Relaxed structures from a DFT study of Y on Ga's site at the intrinsic stacking fault on (111) in GaN (F-43m)

They can include metastable forms and reference structures, such as a clean host or a free molecule. Learned potentials proposed many of the starting structures, and made any amorphous part.

A guest at one site (Ga95N96Y), relaxed in r2SCAN:
192
Lattice="9.543 -5.5097 0 0 11.0193 0 0 0 20.7713" pbc="T T T"
Ga 4.776 -2.755 0.007
Ga 7.956 -2.756 0.002
Ga 6.365 -0.003 0.007
Ga 4.769 2.754 0.002
Ga 7.949 2.755 0.007
Ga 0.002 5.513 0.007
Ga 3.18 5.513 0.007
Ga 6.36 5.507 0.007
Ga 1.591 8.268 0.002
Ga 3.203 -0.012 0.068
Ga 1.591 2.78 0.068
Ga 9.522 5.497 0.068
N 4.777 -2.756 1.956
N 7.957 -2.757 1.953
N 3.202 -0.011 2.005
N 6.366 -0.004 1.956
N 1.591 2.779 2.005
N 4.768 2.753 1.953
N 7.948 2.754 1.956
N 0.002 5.515 1.956
N 3.18 5.515 1.956
N 6.359 5.506 1.956
N 9.523 5.498 2.005
N 1.591 8.269 1.953
Ga 6.366 -3.676 2.601
Ga 1.591 -0.919 2.618
Ga 4.788 -0.927 2.625
Ga 7.958 -0.919 2.601
Ga 0 1.837 2.618
Ga 3.182 1.837 2.618
Ga 6.359 1.833 2.601
Ga 1.591 4.61 2.625
Ga 4.767 4.59 2.601
Ga 7.937 4.582 2.625
Ga -0.001 7.352 2.601
Ga 3.183 7.352 2.601
N 6.365 -3.675 4.55
N 1.591 -0.919 4.564
N 4.78 -0.923 4.568
N 7.956 -0.919 4.55
N -0.001 1.838 4.564
N 3.183 1.838 4.564
N 6.36 1.835 4.55
N 1.591 4.601 4.568
N 4.769 4.591 4.55
N 7.945 4.587 4.568
N 0 7.349 4.55
N 3.182 7.349 4.55
Ga 3.184 -1.836 5.203
Ga 6.369 -1.84 5.203
Ga 1.591 0.919 5.205
Ga 4.773 0.917 5.203
Ga 7.953 0.919 5.194
Ga 0.002 3.675 5.203
Ga 3.18 3.675 5.203
Ga 6.356 3.669 5.203
Ga 9.541 3.673 5.203
Ga 1.591 6.436 5.203
Ga 4.772 6.428 5.194
Ga 7.952 6.426 5.203
N 7.952 -4.591 7.149
N 3.182 -1.837 7.149
N 6.365 -1.838 7.149
N 4.773 0.918 7.149
N 7.953 0.919 7.142
N 0 3.674 7.149
N 3.182 3.674 7.149
N 6.36 3.672 7.149
N 1.591 6.431 7.149
N 4.772 6.428 7.142
N 0 9.183 7.149
N 1.591 0.919 7.15
Ga 4.773 -2.756 7.792
Ga 7.954 -2.755 7.796
Ga 0 0 7.794
Ga 3.182 0 7.794
Ga 6.364 0 7.792
Ga 1.591 2.756 7.794
Ga 4.771 2.754 7.797
Ga 7.952 2.754 7.792
Ga 0 5.511 7.792
Ga 3.182 5.511 7.792
Ga 6.361 5.51 7.792
Ga 1.591 8.266 7.797
N 7.952 -2.754 9.741
N 0.001 0 9.739
N 3.182 0 9.739
N 6.363 0.002 9.737
N 9.541 0 9.737
N 1.591 2.755 9.739
N 4.773 2.756 9.741
N 7.954 2.753 9.737
N 3.184 5.51 9.737
N 6.362 5.512 9.737
N 1.591 8.263 9.741
N 4.771 8.263 9.737
Ga 7.953 -4.591 10.381
Ga 3.182 -1.836 10.381
Ga 6.358 -1.834 10.378
Ga 1.591 0.919 10.382
Ga 4.772 0.918 10.381
Ga 7.953 0.919 10.386
Ga 0.001 3.674 10.381
Ga 3.181 3.674 10.381
Ga 6.367 3.676 10.378
Ga 1.591 6.423 10.378
Ga 4.772 6.428 10.386
Ga 0 9.183 10.381
N 7.954 -4.589 12.326
N 3.179 -1.836 12.326
N 6.35 -1.829 12.321
N 1.591 0.919 12.328
N 4.771 0.921 12.326
N 7.953 0.919 12.334
N -0.001 3.672 12.326
N 3.183 3.672 12.326
N 6.375 3.68 12.321
N 1.591 6.414 12.321
N 4.772 6.428 12.334
N 0.003 9.183 12.326
Ga 4.767 -2.752 12.975
Ga 7.94 -2.747 12.952
Ga 0.001 0.001 12.969
Ga 3.181 0 12.969
Ga 6.358 0.004 12.975
Ga 1.591 2.755 12.969
Ga 4.785 2.763 12.952
Ga 7.958 2.757 12.975
Ga 0 5.505 12.975
Ga 3.182 5.505 12.975
Ga 6.367 5.513 12.975
Ga 1.591 8.25 12.952
N 7.92 -2.735 14.888
N 0.005 0.003 14.921
N 3.177 0.003 14.921
N 6.353 0.009 14.925
N 9.541 -0.012 14.924
N 1.591 2.749 14.921
N 4.805 2.774 14.888
N 7.965 2.759 14.924
N 3.184 5.497 14.924
N 6.372 5.519 14.924
N 1.591 8.227 14.887
N 4.76 8.269 14.925
Ga 9.501 -3.648 15.528
Ga 3.224 1.861 15.528
Ga 1.591 10.052 15.528
Ga 6.352 -3.663 15.569
Ga 4.765 -0.914 15.574
Ga 7.939 -0.913 15.569
Ga 6.373 1.846 15.569
Ga 1.591 4.583 15.574
Ga 4.786 4.596 15.569
Ga 7.96 4.596 15.574
Ga 0.003 7.332 15.569
Ga 3.179 7.332 15.569
N 9.36 -3.567 17.445
N 3.365 1.943 17.445
N 1.591 9.89 17.445
N 4.761 -0.912 17.527
N 7.919 -0.891 17.52
N 9.537 1.794 17.52
N 6.403 1.853 17.52
N 1.591 4.579 17.527
N 4.806 4.618 17.52
N 7.964 4.598 17.527
N 3.187 7.303 17.52
N 6.322 7.363 17.52
Ga 6.352 -1.83 18.173
Ga 9.501 -1.793 18.165
Y 1.591 0.919 18.18
Ga 4.83 0.934 18.165
Ga 7.953 0.919 18.179
Ga 9.527 3.615 18.165
Ga 3.224 3.716 18.165
Ga 6.373 3.68 18.173
Ga 1.591 6.416 18.173
Ga 4.772 6.428 18.179
Ga 7.895 6.443 18.165
Ga 3.197 9.125 18.165
N 3.184 -1.834 20.125
N 6.364 -1.837 20.126
N 4.772 0.915 20.125
N 7.953 0.919 20.131
N 0.004 3.675 20.125
N 3.178 3.675 20.125
N 6.361 3.672 20.126
N 9.541 3.675 20.125
N 1.591 6.43 20.126
N 4.772 6.428 20.131
N 7.953 6.425 20.125
N 1.591 0.919 20.363

A guest at one site (Ga95N96Y), relaxed in r2SCAN:
192
Lattice="9.543 -5.5097 0 0 11.0193 0 0 0 20.7713" pbc="T T T"
Ga 4.761 -2.747 -0.001
Y 0 0.001 0.006
Ga 6.362 0.001 0.005
Ga 4.782 2.762 0
Ga 0 5.498 0
Ga 3.181 5.511 0.005
N 4.773 -2.755 1.952
N 7.955 -2.752 1.951
N 3.18 -0.002 1.951
N 6.362 0.001 1.957
N 1.587 2.757 1.951
N 4.77 2.755 1.952
N 7.95 2.758 1.951
N 0 5.513 1.952
N 3.181 5.511 1.957
N 6.362 5.508 1.951
N 1.593 8.268 1.951
N 0 0.001 2.189
Ga 6.365 -3.673 2.6
Ga 4.774 -0.92 2.604
Ga 7.954 -0.914 2.604
Ga 3.178 1.836 2.6
Ga 6.358 1.837 2.604
Ga 1.589 4.596 2.604
Ga 4.769 4.59 2.604
Ga 3.185 7.347 2.604
Ga 0 7.35 2.6
Ga 1.612 -0.93 2.665
Ga 0 1.863 2.665
Ga 7.931 4.58 2.665
N 6.366 -3.674 4.551
N 1.611 -0.929 4.602
N 4.775 -0.921 4.554
N 7.954 -0.912 4.554
N 3.177 1.836 4.551
N 6.357 1.837 4.554
N 0 1.861 4.602
N 1.589 4.597 4.554
N 4.768 4.589 4.554
N 7.932 4.581 4.602
N 3.186 7.346 4.554
N 0 7.352 4.551
Ga 7.952 -4.59 5.215
Ga 3.197 -1.845 5.222
Ga 6.367 -1.837 5.199
Ga 1.591 0.92 5.215
Ga 4.768 0.916 5.199
Ga 7.951 0.924 5.199
Ga 0 3.693 5.222
Ga 3.176 3.673 5.199
Ga 6.346 3.665 5.222
Ga 1.592 6.434 5.199
Ga 4.775 6.426 5.199
Ga 0 9.183 5.215
N 6.364 -1.836 7.147
N 4.77 0.918 7.147
N 7.952 0.922 7.147
N 3.179 3.674 7.147
N 1.591 6.431 7.147
N 4.773 6.427 7.147
N 7.951 -4.589 7.16
N 3.189 -1.84 7.164
N 1.592 0.92 7.16
N 0 3.684 7.164
N 6.354 3.67 7.164
N 0 9.182 7.16
Ga 4.778 -2.758 7.802
Ga 7.953 -2.752 7.801
Ga 0 0.001 7.803
Ga 3.182 0 7.801
Ga 6.362 0.001 7.795
Ga 1.59 2.758 7.801
Ga 4.765 2.752 7.802
Ga 7.95 2.756 7.801
Ga 0 5.519 7.802
Ga 3.181 5.511 7.795
Ga 6.361 5.509 7.801
Ga 1.593 8.265 7.801
N 4.774 -2.755 9.746
N 7.952 -2.753 9.745
N 0 0.001 9.747
N 3.182 0.001 9.745
N 6.362 0.001 9.741
N 1.591 2.757 9.745
N 4.769 2.754 9.746
N 7.952 2.755 9.745
N 0 5.514 9.746
N 3.181 5.511 9.741
N 6.361 5.511 9.745
N 1.591 8.265 9.745
Ga 7.952 -4.59 10.388
Ga 3.182 -1.836 10.385
Ga 6.363 -1.834 10.39
Ga 1.591 0.92 10.388
Ga 4.772 0.918 10.39
Ga 7.951 0.919 10.39
Ga 0 3.675 10.385
Ga 3.18 3.676 10.39
Ga 6.361 3.674 10.385
Ga 1.592 6.429 10.39
Ga 4.771 6.428 10.39
Ga 0 9.183 10.388
N 7.952 -4.59 12.333
N 3.179 -1.834 12.329
N 6.361 -1.834 12.335
N 1.59 0.92 12.333
N 4.773 0.919 12.335
N 7.952 0.918 12.335
N 0 3.672 12.329
N 3.182 3.675 12.335
N 6.364 3.676 12.329
N 1.591 6.428 12.335
N 4.77 6.429 12.335
N 0 9.184 12.333
Ga 4.767 -2.751 12.972
Ga 7.953 -2.754 12.974
Ga 0 0.001 12.974
Ga 3.181 0.001 12.974
Ga 6.362 0.001 12.981
Ga 1.59 2.756 12.974
Ga 4.776 2.759 12.972
Ga 7.952 2.756 12.974
Ga 0 5.506 12.972
Ga 3.181 5.511 12.981
Ga 6.362 5.51 12.974
Ga 1.591 8.266 12.974
N 7.951 -2.756 14.92
N 4.759 -2.747 14.916
N 0 0.001 14.922
N 3.18 0.003 14.92
N 6.362 0.001 14.93
N 1.591 2.754 14.92
N 4.783 2.763 14.916
N 7.955 2.756 14.92
N 0 5.497 14.916
N 3.181 5.511 14.93
N 6.363 5.513 14.92
N 1.588 8.266 14.92
Ga 6.349 -3.664 15.55
Ga 3.194 1.845 15.55
Ga 0 7.332 15.55
Ga 1.59 -0.917 15.566
Ga 4.767 -0.914 15.573
Ga 7.952 -0.923 15.573
Ga 0 1.837 15.566
Ga 6.367 1.84 15.572
Ga 1.591 4.587 15.573
Ga 4.776 4.596 15.573
Ga 7.953 4.593 15.566
Ga 3.176 7.35 15.573
N 6.329 -3.653 17.485
N 1.585 -0.914 17.519
N 4.762 -0.908 17.522
N 7.95 -0.93 17.522
N 0 1.832 17.519
N 6.374 1.842 17.522
N 3.214 1.857 17.485
N 1.593 4.58 17.522
N 4.781 4.601 17.522
N 7.957 4.595 17.519
N 0 7.309 17.485
N 3.168 7.351 17.522
Ga 7.91 -4.566 18.125
Ga 1.633 0.944 18.125
Ga 0 9.135 18.125
Ga 3.174 -1.831 18.172
Ga 6.348 -1.831 18.166
Ga 4.782 0.929 18.166
Ga 7.955 0.905 18.166
Ga 0 3.666 18.172
Ga 3.195 3.679 18.166
Ga 6.369 3.678 18.172
Ga 1.588 6.415 18.166
Ga 4.761 6.439 18.166
N 7.769 -4.484 20.042
N 1.774 1.025 20.042
N 0 8.972 20.042
N 3.17 -1.829 20.125
N 6.328 -1.809 20.117
N 4.812 0.936 20.117
N 7.946 0.876 20.117
N 0 3.662 20.125
N 3.215 3.701 20.117
N 6.373 3.681 20.125
N 1.596 6.386 20.117
N 4.731 6.445 20.117
Ga 7.91 -2.711 20.762
Ga 3.239 0.016 20.762
Ga 7.936 2.698 20.762
Ga 1.633 2.799 20.762
Ga 6.304 5.526 20.762
Ga 1.606 8.208 20.762
